Relaxed surfaces of CdTlMgAgSe4 (I-4)

Miller indices refer to the conventional cell with roughly a = 6.1 Å, c = 12.2 Å. A slab's termination, or an adsorbate's site, needn't be the most stable one. Unless it was free, the lattice is the bulk crystal's, which may come from another functional.

A (102) slab (5 Ag, 5 Cd, 5 Mg, 20 Se and 5 Tl atoms), relaxed in r2SCAN with the first 8 atoms held:
40
Lattice="6.1014 0 0 0 17.2464 0 0 0 23.1455" pbc="T T F"
Se 1.484 4.274 11.512
Se 1.567 12.867 11.542
Ag 3.051 2.142 11.566
Tl 3.051 6.454 11.566
Se 1.547 8.678 11.576
Mg 3.051 10.765 11.566
Cd 3.051 15.077 11.566
Se 1.504 17.243 11.634
Se 1.554 13.017 6.884
Se 1.322 4.277 7.097
Se 1.33 8.657 7.082
Se 1.497 17.181 7.215
Cd 2.632 2.245 7.832
Ag 2.458 6.46 7.788
Tl 2.604 10.797 7.779
Mg 2.707 15.044 7.799
Ag 0.306 12.899 9.192
Mg 0.083 4.374 9.28
Se 4.576 6.403 9.363
Cd 6.082 8.58 9.364
Se 4.632 14.968 9.418
Tl 6.065 17.239 9.403
Se 4.661 2.25 9.469
Se 4.618 10.861 9.5
Se 4.748 2.107 13.626
Se 4.586 10.645 13.638
Cd 6.085 4.423 13.72
Se 4.623 6.613 13.748
Se 4.579 15.124 13.737
Tl 6.074 12.886 13.783
Mg 0.043 17.141 13.78
Ag 0.368 8.683 13.995
Tl 2.662 2.143 15.212
Ag 2.516 15.026 15.325
Mg 2.704 6.577 15.39
Cd 2.598 10.641 15.37
Se 1.494 4.39 15.928
Se 1.406 0.012 15.952
Se 1.353 12.845 16.02
Se 1.508 8.522 16.318

A (100) slab (4 Ag, 4 Cd, 4 Mg, 16 Se and 4 Tl atoms), relaxed in r2SCAN with the first 12 atoms held:
32
Lattice="6.1014 0 0 0 12.1873 0 0 0 26.6456" pbc="T T F"
Tl 3.051 0 11.797
Ag 0 3.047 11.797
Cd 3.051 6.094 11.797
Mg 0 9.14 11.797
Se 1.567 4.515 13.344
Se 4.597 7.672 13.282
Se 1.484 10.609 13.301
Se 4.555 1.579 13.364
Cd 0 0 14.848
Mg 3.051 3.047 14.848
Tl 0 6.094 14.848
Ag 3.051 9.14 14.848
Se 2.324 11.461 7.127
Se 4.083 0.924 7.326
Tl 5.048 7.199 8.676
Cd 0.156 12.054 8.667
Ag 2.445 9.744 9.034
Mg 3.449 2.603 9.198
Se 4.578 4.6 10.146
Se 1.471 7.702 10.231
Se 1.449 1.563 10.287
Se 4.687 10.601 10.29
Se 1.58 1.609 16.415
Se 4.465 4.508 16.355
Se 1.601 7.656 16.359
Se 4.574 10.693 16.5
Mg 5.703 8.696 17.448
Ag 0.605 3.65 17.612
Tl 4.104 1.106 17.969
Cd 2.895 5.96 17.978
Se 5.069 7.018 19.32
Se 0.726 5.368 19.518

A (101) slab (3 Ag, 3 Cd, 3 Mg, 12 Se and 3 Tl atoms), relaxed in r2SCAN with the first 10 atoms held:
24
Lattice="6.1014 0 0 -3.0507 6.8146 0 0 0 30.0416" pbc="T T F"
Se 4.535 0.633 11.93
Ag 3.051 5.442 12.656
Se 1.504 3.428 13.399
Cd 3.051 1.352 14.02
Se -1.484 6.063 14.696
Mg 0 4.076 15.384
Se 4.597 2.099 16.054
Tl 3.051 6.801 16.748
Se 1.484 4.716 17.386
Ag 3.051 2.711 18.112
Se 1.182 6.14 7.615
Ag -0.099 0.93 8.165
Cd 2.692 4.603 8.968
Se 1.696 2.166 9.32
Mg 3.145 0.08 9.81
Se -1.423 4.92 10.588
Tl -0.037 2.717 11.375
Se 1.455 0.717 18.828
Cd -0.013 5.53 19.5
Se -1.342 3.297 20.067
Mg -0.025 1.212 20.947
Tl 2.581 3.802 21.578
Se 1.404 6.125 21.651
Se 1.838 1.613 22.616

A (110) slab (3 Ag, 3 Cd, 3 Mg, 12 Se and 3 Tl atoms), relaxed in r2SCAN with the first 8 atoms held:
24
Lattice="7.4663 0 0 -2.4804 7.0423 0 0 0 25.244" pbc="T T F"
Mg 3.733 0 11.528
Se 3.756 2.573 11.514
Ag -1.24 3.521 11.528
Se -1.166 6.166 11.542
Se 2.459 6.205 13.641
Cd 0 0 13.685
Se -0.05 2.661 13.73
Tl 2.493 3.521 13.685
Se 3.761 2.753 6.987
Se -1.192 6.146 7.145
Mg 5.928 3.707 7.71
Ag 3.484 0.361 7.829
Cd 2.584 3.443 9.159
Tl -2.45 7.014 9.251
Se 0.041 2.653 9.398
Se 2.501 6.111 9.51
Mg -1.248 3.567 15.835
Se -1.106 6.158 15.838
Se 3.829 2.598 15.886
Ag 1.522 6.898 16.008
Cd 2.205 3.843 17.447
Tl 7.103 0.21 17.474
Se -0.123 2.791 18.06
Se 2.41 6.236 18.415
